Relaxed surfaces of CaGe3 (R-3m)

Miller indices refer to the conventional cell with roughly a = 4.0 Å, c = 40.4 Å. A slab's termination, or an adsorbate's site, needn't be the most stable one. Unless it was free, the lattice is the bulk crystal's, which may come from another functional.

A (01-12) slab (8 Ca and 24 Ge atoms), relaxed in r2SCAN+rVV10:
32
Lattice="3.9693 0 0 0 13.7553 0 0 0 28.168" pbc="T T F"
Ge 0 5.709 7.898
Ge 1.985 4.219 8.059
Ge 0 12.368 8.613
Ca 0 1.984 8.871
Ca 1.985 10.146 9.037
Ge 0 7.759 9.551
Ge 1.985 13.462 9.631
Ge 1.985 4.55 10.542
Ge 1.985 7.012 10.87
Ge 0 3.419 11.516
Ge 1.985 11.907 11.684
Ca 1.985 1.247 12.286
Ca 0 9.631 12.424
Ge 0 12.77 13.066
Ge 1.985 7.508 13.294
Ge 0 3.937 13.915
Ge 0 6.382 14.253
Ge 1.985 2.811 14.874
Ge 0 11.305 15.102
Ca 0 0.688 15.744
Ca 1.985 9.072 15.882
Ge 1.985 12.167 16.484
Ge 0 6.901 16.652
Ge 1.985 3.308 17.298
Ge 1.985 5.769 17.626
Ge 1.985 10.612 18.537
Ge 0 2.56 18.616
Ca 1.985 0.173 19.131
Ca 0 8.335 19.297
Ge 0 11.706 19.555
Ge 1.985 6.1 20.109
Ge 0 4.611 20.27

A (0001) slab (2 Ca and 6 Ge atoms), relaxed in r2SCAN+rVV10:
8
Lattice="3.9693 0 0 -1.9846 3.4375 0 0 0 26.1226" pbc="T T F"
Ge 0 0 7.568
Ge 1.985 1.146 8.436
Ca 0 2.292 10.442
Ge 0 0 12.513
Ge 0 2.292 13.61
Ca 0 0 15.681
Ge 1.985 1.146 17.687
Ge 0 2.292 18.555

A (0 1 -1 11) slab (20 Ca and 60 Ge atoms), relaxed in r2SCAN+rVV10:
80
Lattice="7.9386 0 0 1.9846 18.5155 0 0 0 26.3406" pbc="T T F"
Ge 1.981 8.112 7.231
Ge 5.97 8.131 7.238
Ge 3.981 6.95 7.936
Ge 7.94 6.936 7.948
Ge 2.766 14.763 7.868
Ge 5.203 14.766 7.852
Ca 3.978 10.267 8.014
Ca 7.945 10.331 7.971
Ge 5.967 2.502 8.095
Ca 7.945 16.803 8.159
Ca 3.969 17.384 8.356
Ge 4.16 0.841 8.604
Ge 5.897 12.508 8.633
Ge 7.749 0.838 8.67
Ge 2.059 12.51 8.655
Ge 1.989 1.975 8.85
Ge 4.002 5.558 9.937
Ge 1.995 4.135 9.995
Ge 7.917 5.544 9.954
Ge 5.954 4.023 10.057
Ge 7.935 12.629 10.187
Ge 3.989 12.383 10.294
Ca 1.975 7.869 10.487
Ca 5.975 7.865 10.488
Ca 2.08 14.769 10.864
Ca 5.857 14.786 10.854
Ge 5.978 18.443 10.961
Ge 9.901 18.493 11.043
Ge 7.945 10.222 11.063
Ge 3.975 10.054 11.194
Ge 7.954 16.959 11.232
Ge 3.962 17.088 11.374
Ge 2.007 3.171 12.331
Ge 5.938 3.256 12.43
Ge 3.994 1.733 12.629
Ge 7.925 1.799 12.713
Ge 1.944 10.13 12.713
Ge 6.005 10.135 12.708
Ca 7.944 5.442 12.989
Ca 3.978 5.513 12.952
Ca 3.973 12.367 13.332
Ca 7.945 12.438 13.294
Ge 1.946 7.746 13.576
Ge 6.007 7.751 13.571
Ge 7.964 16.081 13.571
Ge 3.957 16.147 13.655
Ge 2.013 14.624 13.854
Ge 5.944 14.709 13.953
Ge 3.989 0.792 14.91
Ge 7.936 0.921 15.052
Ge 3.976 7.826 15.09
Ge 7.944 7.658 15.22
Ge 7.973 17.903 15.241
Ge 3.958 17.953 15.323
Ca 2.094 3.094 15.43
Ca 5.871 3.111 15.42
Ca 1.976 10.015 15.796
Ca 5.975 10.011 15.797
Ge 3.962 5.497 15.99
Ge 7.955 5.251 16.097
Ge 1.997 13.858 16.227
Ge 3.949 12.322 16.347
Ge 7.972 12.336 16.33
Ge 5.955 13.745 16.289
Ge 5.962 15.906 17.434
Ge 5.891 5.37 17.629
Ge 8.14 17.043 17.614
Ge 2.053 5.373 17.651
Ge 3.791 17.04 17.68
Ca 3.982 0.496 17.928
Ca 7.944 1.077 18.125
Ge 1.984 15.378 18.189
Ca 7.945 7.549 18.313
Ca 3.973 7.613 18.27
Ge 3.97 10.93 18.348
Ge 7.95 10.944 18.336
Ge 2.748 3.114 18.432
Ge 5.185 3.117 18.416
Ge 1.98 9.749 19.046
Ge 5.97 9.769 19.053

A (1 1 -2 21) slab (16 Ca and 48 Ge atoms), relaxed in r2SCAN+rVV10:
64
Lattice="6.875 0 0 -1.1458 19.4154 0 0 0 27.1236" pbc="T T F"
Ge -0.08 15.709 8.128
Ge 4.401 15.847 8.104
Ca 5.707 18.547 8.35
Ge 1.905 1.379 8.707
Ge 3.338 13.821 8.913
Ge 3.681 2.971 9.171
Ca 4.584 5.873 9.305
Ge 6.02 9.127 9.268
Ge 0.945 13.918 9.391
Ca 2.194 17.288 9.512
Ge 4.61 0.678 9.738
Ge -0.209 11.712 10.107
Ge 3.885 8.981 10.434
Ge 0.085 1.422 10.555
Ca 1.33 4.12 10.629
Ge 2.296 7.09 10.582
Ge 4.573 12.862 10.816
Ca 5.645 15.727 11.037
Ge 0.03 7.85 11.248
Ge 0.06 18.654 11.203
Ge 3.261 10.963 11.655
Ge 5.837 5.699 11.924
Ge 2.368 19.406 11.97
Ca 4.693 2.835 12.058
Ge 0.966 11.485 12.297
Ca 2.252 14.299 12.267
Ge 3.412 17.182 12.475
Ge 3.495 6.268 12.652
Ge -0.044 9.395 13.152
Ge 5.708 17.911 13.316
Ca 1.231 1.367 13.455
Ge 2.381 4.216 13.487
Ge 4.494 10.007 13.636
Ca 5.645 12.857 13.669
Ge 0.021 15.728 13.807
Ge 0.044 4.829 13.972
Ge 3.38 7.955 14.471
Ge 2.317 16.456 14.649
Ge 5.909 2.738 14.827
Ca 3.477 19.34 14.856
Ca 2.182 11.389 15.066
Ge 1.038 8.525 15.199
Ge 3.361 14.233 15.153
Ge 3.614 3.26 15.469
Ge -0.03 6.373 15.875
Ge 5.67 14.985 15.92
Ca 0.084 17.912 16.086
Ge 2.302 1.361 16.307
Ge 4.579 7.133 16.542
Ca 5.545 10.104 16.494
Ge -0.085 12.802 16.569
Ge 2.991 5.242 16.689
Ge 0.209 2.511 17.016
Ge 2.265 13.545 17.386
Ca 3.535 16.351 17.612
Ge 5.93 0.306 17.733
Ca 2.291 8.35 17.819
Ge 0.855 5.097 17.855
Ge 3.194 11.253 17.952
Ge 3.537 0.403 18.211
Ge 4.97 12.844 18.416
Ca 0.022 15.092 18.774
Ge 1.328 17.792 19.02
Ge 5.809 17.93 18.995

A (02-27) slab (14 Ca and 42 Ge atoms), relaxed in r2SCAN+rVV10:
56
Lattice="3.9693 0 0 1.9846 28.2871 0 0 0 26.3203" pbc="T T F"
Ge 3.969 25.886 7.647
Ca 1.985 23.643 7.84
Ge 3.969 2.923 7.874
Ge 1.985 4.398 7.987
Ge 3.969 21.43 8.018
Ca 1.985 0.587 8.381
Ge 1.985 20.175 8.534
Ge 1.985 26.54 9.022
Ge 1.985 10.924 9.279
Ge 3.969 16.517 9.519
Ca 3.969 8.655 9.563
Ge 1.985 18.005 9.665
Ge 1.985 6.196 9.86
Ca 1.985 14.028 10.004
Ge 3.969 2.877 10.392
Ge 3.969 11.748 10.561
Ge 1.985 24.69 10.857
Ge 3.969 5.26 11.06
Ca 3.969 22.206 11.066
Ge 1.985 1.595 11.15
Ge 1.985 19.703 11.597
Ca 1.985 27.697 11.841
Ge 3.969 16.334 12.031
Ge 3.969 25.329 12.314
Ge 3.969 9.943 12.422
Ge 3.969 18.701 12.732
Ge 1.985 15.069 12.795
Ca 1.985 7.573 12.883
Ca 3.969 12.916 13.438
Ge 3.969 5.42 13.525
Ge 1.985 1.788 13.589
Ge 1.985 10.547 13.899
Ge 3.969 23.448 14.007
Ge 1.985 4.155 14.29
Ca 1.985 21.079 14.479
Ge 3.969 0.786 14.723
Ge 3.969 18.895 15.17
Ge 1.985 15.229 15.26
Ca 3.969 26.571 15.255
Ge 1.985 24.087 15.463
Ge 1.985 8.741 15.759
Ge 1.985 17.613 15.928
Ca 3.969 6.462 16.316
Ge 3.969 14.294 16.46
Ge 3.969 2.484 16.656
Ge 1.985 3.972 16.801
Ca 1.985 11.835 16.757
Ge 3.969 9.566 17.041
Ge 1.985 22.237 17.298
Ge 3.969 0.314 17.787
Ca 3.969 19.902 17.939
Ge 3.969 16.091 18.333
Ge 3.969 27.347 18.302
Ge 1.985 17.566 18.447
Ca 1.985 25.134 18.48
Ge 3.969 22.891 18.673

A (11-23) slab (12 Ca and 36 Ge atoms), relaxed in r2SCAN+rVV10:
48
Lattice="6.875 0 0 -1.1458 13.7075 0 0 0 26.4462" pbc="T T F"
Ge 5.637 8.436 7.69
Ge 0.516 6.905 8.149
Ca 3.401 10.528 8.055
Ge 1.085 12.54 8.143
Ca 2.381 2.319 8.595
Ge 0.123 4.396 8.732
Ge 4.47 4.605 8.793
Ge 2.989 13.673 9.072
Ge 4.479 7.036 9.389
Ge 2.233 8.104 9.482
Ca 0.045 10.201 9.866
Ge 4.681 12.269 10.203
Ge 0.065 13.483 10.271
Ca 5.776 1.937 10.539
Ge 3.465 3.808 10.961
Ge 1.15 4.667 11.02
Ge 1.094 7.108 11.477
Ge 5.613 7.893 11.472
Ca 3.396 9.918 11.881
Ge 1.122 12.056 12.139
Ge 3.448 13.118 12.287
Ca 2.356 1.508 12.603
Ge 0.034 3.452 12.864
Ge 4.603 4.333 13.049
Ge 4.564 6.789 13.397
Ge 2.257 7.669 13.582
Ca -0.064 9.613 13.843
Ge 4.573 11.71 14.159
Ge 0.024 12.773 14.308
Ca 5.771 1.204 14.565
Ge 3.554 3.229 14.974
Ge 1.198 4.013 14.97
Ge 1.142 6.454 15.426
Ge 5.701 7.313 15.486
Ca 3.39 9.184 15.907
Ge 1.081 11.345 16.175
Ge 3.34 12.559 16.243
Ca 2.247 0.92 16.58
Ge 0.059 3.017 16.965
Ge 4.687 4.085 17.057
Ge 5.032 11.156 17.374
Ge 4.697 6.517 17.654
Ge 2.169 6.725 17.714
Ca -0.089 8.802 17.851
Ge 1.776 4.216 18.297
Ge 0.061 12.289 18.303
Ca 5.766 0.594 18.392
Ge 3.529 2.685 18.756

A (1 1 -2 18) slab (14 Ca and 42 Ge atoms), relaxed in r2SCAN+rVV10:
56
Lattice="6.875 0 0 2.2917 18.0487 0 0 0 25.3279" pbc="T T F"
Ge 4.331 16.628 7.975
Ge 6.662 16.906 7.973
Ca 3.365 1.655 8.067
Ge 5.303 3.938 8.243
Ge 2.588 11.814 8.262
Ge 7.082 5.564 8.548
Ca 1.115 8.482 8.507
Ge 3.249 14.438 8.906
Ca 6.726 0.481 9.266
Ge 1.149 3.317 9.277
Ge 7.322 11.692 9.43
Ge 8.013 15.583 9.531
Ge 5.724 9.817 9.69
Ca 4.747 6.83 9.957
Ge 3.493 4.125 10.083
Ge 3.463 10.637 10.303
Ge 6.696 13.76 10.5
Ge 4.606 1.986 10.894
Ca 5.677 17.106 10.979
Ge 2.392 8.534 11.118
Ge 4.401 14.324 11.119
Ca 1.236 5.668 11.441
Ge 6.924 2.809 11.54
Ge 6.924 9.145 11.814
Ge 3.395 12.299 12.11
Ge 1.145 0.65 12.219
Ca 2.205 15.825 12.341
Ge 7.934 12.954 12.546
Ge 5.816 7.147 12.782
Ca 4.67 4.277 12.987
Ge 3.438 1.403 13.109
Ge 3.48 7.802 13.218
Ge 6.826 10.957 13.514
Ge 6.826 17.292 13.788
Ca 5.639 14.434 13.887
Ge 2.474 5.777 14.209
Ge 4.483 11.568 14.21
Ca 1.198 2.996 14.349
Ge 6.852 0.067 14.434
Ge 7.054 6.342 14.827
Ge 3.412 9.465 15.025
Ge 3.382 15.976 15.245
Ca 2.128 13.272 15.371
Ge 8.026 10.284 15.637
Ge 5.737 4.519 15.797
Ge 6.428 8.409 15.898
Ca 4.733 1.571 16.062
Ge 5.726 16.784 16.051
Ge 3.626 5.663 16.422
Ca 5.76 11.62 16.821
Ge 6.668 14.537 16.78
Ge 4.287 8.287 17.065
Ge 8.447 16.163 17.085
Ca 1.219 0.397 17.261
Ge 7.088 3.196 17.355
Ge 2.544 3.474 17.353

A (11-29) slab (12 Ca and 36 Ge atoms), relaxed in r2SCAN+rVV10:
48
Lattice="6.875 0 0 -1.1458 14.8124 0 0 0 25.6451" pbc="T T F"
Ca 1.119 12.861 7.713
Ge 5.619 4.033 8.132
Ge 0.503 2.452 8.227
Ge -1.081 14.685 8.207
Ge 4.449 0.022 8.336
Ge 0.173 10.065 8.564
Ge 5.227 8.504 8.676
Ca 3.487 6.118 8.942
Ge 4.444 2.273 9.424
Ca 4.68 11.772 9.472
Ge 2.21 3.324 9.787
Ge 1.185 8.103 9.83
Ge 2.351 13.479 10.236
Ge 3.471 9.133 10.413
Ge 0.004 14.311 10.487
Ca 0.002 5.34 10.66
Ge 1.096 1.784 11.437
Ca 1.202 10.934 11.36
Ge 5.614 2.544 11.624
Ge 4.6 7.209 11.661
Ge 5.766 12.714 12.028
Ge 0.042 8.169 12.173
Ge 3.453 13.482 12.416
Ca 3.385 4.399 12.519
Ca 4.636 10.068 13.126
Ge 4.567 0.986 13.229
Ge 1.104 6.298 13.472
Ge 2.255 1.754 13.617
Ge 3.421 7.258 13.985
Ge 2.406 11.923 14.022
Ge 0.05 12.683 14.208
Ca -0.057 3.533 14.285
Ca 1.144 9.128 14.985
Ge 1.142 0.157 15.158
Ge 4.55 5.334 15.232
Ge 5.67 0.989 15.409
Ge -0.04 6.365 15.815
Ge 5.811 11.144 15.859
Ca 3.341 2.696 16.174
Ge 3.577 12.194 16.221
Ca 4.533 8.349 16.703
Ge 2.794 5.963 16.969
Ge 0.973 4.402 17.081
Ge 3.572 14.446 17.309
Ge 0.643 12.016 17.418
Ge 1.081 14.595 17.438
Ge 2.401 10.435 17.513
Ca 0.027 1.606 17.932

A (1 0 -1 13) slab (10 Ca and 30 Ge atoms), relaxed in r2SCAN+rVV10:
40
Lattice="3.9693 0 0 -1.9846 20.1456 0 0 0 27.0866" pbc="T T F"
Ge 0 12.49 8.15
Ge 1.985 13.761 8.744
Ge 1.985 6.836 8.841
Ge 0 5.311 8.88
Ca 1.985 10.103 8.943
Ge 1.985 18.654 8.918
Ca 0 2.014 9.063
Ge 1.985 16.086 9.829
Ge 0 19.299 10.327
Ge 1.985 1.546 11.138
Ca 1.985 4.748 11.126
Ge 1.985 7.885 11.22
Ge 0 9.48 11.218
Ca 0 12.649 11.291
Ge 0 15.691 11.304
Ge 0 17.929 12.372
Ge 0 1.932 12.568
Ge 0 4.294 13.27
Ca 0 7.297 13.545
Ge 1.985 12.049 13.522
Ca 1.985 15.202 13.542
Ge 0 10.45 13.564
Ge 1.985 18.205 13.817
Ge 0 0.422 14.518
Ge 1.985 4.57 14.715
Ge 1.985 6.808 15.782
Ca 1.985 9.85 15.796
Ge 1.985 0.807 15.949
Ge 1.985 13.019 15.869
Ge 0 14.614 15.866
Ca 0 17.751 15.961
Ge 1.985 3.2 16.76
Ge 0 6.413 17.258
Ca 0 0.34 18.024
Ca 0 12.396 18.144
Ge 0 3.845 18.169
Ge 0 15.663 18.246
Ge 1.985 17.188 18.207
Ge 0 8.738 18.343
Ge 1.985 10.009 18.936

A (2 1 -3 10) slab (18 Ca and 54 Ge atoms), relaxed in r2SCAN+rVV10:
72
Lattice="10.5018 0 0 1.5003 14.2377 0 0 0 26.0815" pbc="T T F"
Ge 5.866 4.521 7.638
Ca 3.284 1.493 7.779
Ge 1.555 4.03 8.33
Ge 9.026 12.617 8.28
Ge 6.198 6.891 8.354
Ge 4.695 12.794 8.444
Ca 10.564 10.179 8.54
Ge 0.717 6.321 8.674
Ge 6.995 13.996 8.783
Ca 9.784 1.985 9.045
Ge 8.673 7.024 8.979
Ge 3.913 4.014 9.187
Ge 2.188 8.245 9.379
Ge 7.753 4.757 9.546
Ca 6.833 10.891 9.555
Ge 11.145 13.067 9.717
Ge 1.549 0.028 9.821
Ge 4.518 7.596 10.117
Ca 6.027 2.266 10.341
Ge 10.492 4.578 10.417
Ca 3.094 11.244 10.636
Ge 9.013 8.824 10.667
Ge 4.398 5.384 11.192
Ge 7.57 13.509 11.192
Ge 8.366 0.427 11.266
Ca 2.284 2.672 11.435
Ge 11.314 8.225 11.454
Ge 5.28 9.367 11.723
Ge 6.696 4.743 11.828
Ca 9.789 11.619 12.007
Ge 3.674 13.843 12.296
Ge 0.716 5.927 12.393
Ge 4.424 0.781 12.454
Ge 7.49 8.654 12.585
Ca 9.041 3.079 12.789
Ge 1.607 9.958 12.97
Ge 2.894 5.07 13.112
Ca 5.962 11.949 13.293
Ge 7.512 6.374 13.496
Ge 9.078 0.009 13.627
Ge 3.785 9.101 13.688
Ge 0.827 1.185 13.786
Ca 5.213 3.409 14.075
Ge 8.307 10.285 14.253
Ge 9.723 5.661 14.359
Ge 3.689 6.803 14.627
Ca 2.217 12.356 14.647
Ge 5.137 0.363 14.815
Ge 7.432 1.519 14.889
Ge 10.604 9.644 14.89
Ca 1.407 3.784 15.446
Ge 5.989 6.204 15.415
Ge 4.51 10.451 15.664
Ca 8.976 12.762 15.74
Ge 10.485 7.432 15.965
Ge 1.451 0.762 16.26
Ge 3.858 1.961 16.365
Ca 8.169 4.137 16.527
Ge 7.249 10.271 16.536
Ge 2.313 6.784 16.703
Ge 11.089 11.015 16.895
Ca 5.218 13.043 17.036
Ge 6.329 8.004 17.103
Ge 8.008 1.033 17.298
Ge 3.784 8.707 17.408
Ca 4.439 4.849 17.541
Ge 10.308 2.234 17.638
Ge 8.805 8.137 17.728
Ge 5.977 2.411 17.802
Ge 2.946 10.998 17.751
Ca 11.719 13.535 18.303
Ge 9.136 10.507 18.444

A (1 1 -2 12) slab (12 Ca and 36 Ge atoms), relaxed in r2SCAN+rVV10:
48
Lattice="6.875 0 0 2.2917 15.7155 0 0 0 25.772" pbc="T T F"
Ge 6.581 4.117 7.674
Ca 5.638 1.296 8.277
Ge 5.141 12.801 8.937
Ge 4.921 5.33 8.953
Ge 6.968 14.367 9
Ge 4.408 7.712 9.05
Ca 3.249 10.566 9.058
Ge 3.537 3.211 9.166
Ge 2.047 7.947 9.545
Ge 1.175 3.911 9.614
Ca 2.398 0.294 10.071
Ge 7.988 12.373 10.091
Ca 6.697 9.574 10.469
Ge 3.412 13.338 10.726
Ge 6.933 2.055 10.881
Ge 1.186 6.047 10.855
Ge 5.661 6.552 11.161
Ge 4.587 2.763 11.398
Ge 4.616 11.345 11.751
Ca 8.043 15.069 11.817
Ca 3.388 8.417 12.261
Ge 6.923 12.229 12.403
Ge 3.442 0.985 12.716
Ge 4.584 4.876 12.668
Ge 1.145 1.816 13.104
Ge 2.287 5.707 13.056
Ge 7.973 10.179 13.369
Ca 4.632 13.991 13.511
Ca 6.853 7.34 13.955
Ge 3.404 11.063 14.021
Ge 1.142 3.929 14.374
Ge 0.068 0.141 14.611
Ge 4.543 0.645 14.917
Ge 5.671 4.638 14.891
Ge 4.609 9.07 15.047
Ca 8.199 12.835 15.303
Ca 3.331 6.398 15.701
Ge 6.908 10.035 15.681
Ge 4.554 2.781 16.158
Ge 5.974 14.461 16.227
Ge 2.192 3.482 16.606
Ca 4.772 11.842 16.714
Ge 3.613 14.697 16.722
Ge 0.808 1.362 16.819
Ge 7.928 8.041 16.772
Ge 2.88 9.607 16.835
Ca 6.966 5.396 17.495
Ge 6.024 2.576 18.098

A (2 1 -3 13) slab (18 Ca and 54 Ge atoms), relaxed in r2SCAN+rVV10:
72
Lattice="10.5018 0 0 -2.2504 14.6852 0 0 0 25.5631" pbc="T T F"
Ge 6.841 3.059 7.614
Ge 6.864 5.655 7.769
Ca 1.668 14.205 8.088
Ge 2.329 2.397 8.246
Ca 0.927 8.458 8.159
Ge 6.864 12.796 8.28
Ge 5.528 10.87 8.419
Ge 1.379 4.696 8.456
Ge 9.167 5.367 8.878
Ge 1.444 11.299 8.943
Ge 4.765 2.291 9.032
Ge 3.005 6.587 9.029
Ca 7.319 8.536 9.036
Ge 3.764 12.436 9.238
Ca 0.174 0.283 9.251
Ge 8.816 3.079 9.659
Ge 5.362 6.017 9.813
Ge 8.178 11.8 10.222
Ca 6.862 0.533 10.305
Ge -0.723 7.272 10.329
Ge 0.035 12.946 10.292
Ge 0.843 2.926 10.38
Ca 3.723 9.537 10.361
Ge 5.235 3.826 10.913
Ge 1.613 6.808 11.107
Ca 3.114 1.076 11.491
Ge 5.949 7.801 11.496
Ca -0.001 10.123 11.457
Ge 6.776 13.497 11.538
Ge 7.477 3.214 11.746
Ge 4.507 12.328 11.682
Ge 1.518 4.559 12.116
Ge 8.23 7.228 12.278
Ge 2.291 8.512 12.731
Ca 6.74 10.554 12.69
Ge 3.71 3.682 12.832
Ge 0.73 12.854 12.759
Ge 3.02 14.026 12.804
Ca 9.763 1.641 12.873
Ge 8.273 4.966 13.285
Ge 4.483 7.636 13.447
Ge 9.025 8.981 13.817
Ge -0.757 14.552 13.881
Ge 7.476 13.382 14.026
Ca 6.002 2.072 14.106
Ge 0.052 4.393 14.068
Ca 2.887 11.118 14.073
Ge 4.388 5.386 14.457
Ge 0.766 8.369 14.65
Ca 2.278 2.657 15.202
Ge 6.724 4.922 15.234
Ge 5.158 9.269 15.183
Ge 8.324 0.395 15.341
Ca -0.861 11.661 15.258
Ge 3.715 13.934 15.271
Ge 0.639 6.178 15.75
Ge 7.687 9.116 15.905
Ca 5.827 11.912 16.312
Ge -0.013 14.444 16.325
Ca 9.184 3.659 16.527
Ge 2.996 5.607 16.534
Ge 1.236 9.904 16.531
Ge 4.557 0.896 16.621
Ge 7.336 6.828 16.685
Ge 0.473 1.325 17.144
Ge 4.622 7.499 17.107
Ge 3.672 9.797 17.317
Ge 7.388 14.084 17.283
Ca 5.074 3.736 17.404
Ca 2.083 12.674 17.475
Ge -0.863 6.54 17.795
Ge -0.84 9.136 17.949
